Relaxed point defects in Ac2Pt (R-3m)

Each is one defect in a periodic cell, named by the atoms that it adds and removes. Nearby atoms may have rearranged, and its site needn't be the most stable one. Unless it was free, the lattice is the bulk crystal's, which may come from another functional.

One interstitial H atom (Ac6HPt3), relaxed in r2SCAN with the lattice free:
10
Lattice="0.0001 -2.5546 6.8978 -6.6511 -3.8353 -0.001 -0.0001 -7.6709 -0.0022" pbc="T T T"
Pt -4.534 -7.671 0.139
Pt -2.32 -3.835 0.14
Ac -4.68 -10.315 1.668
Ac -2.174 -6.48 1.67
Ac -0.102 -2.405 1.727
H -0.102 -7.668 2.813
Ac -4.442 -7.731 5.316
Ac -0.102 -7.558 5.294
Ac -2.413 -3.896 5.317
Pt -0.101 -2.576 6.668
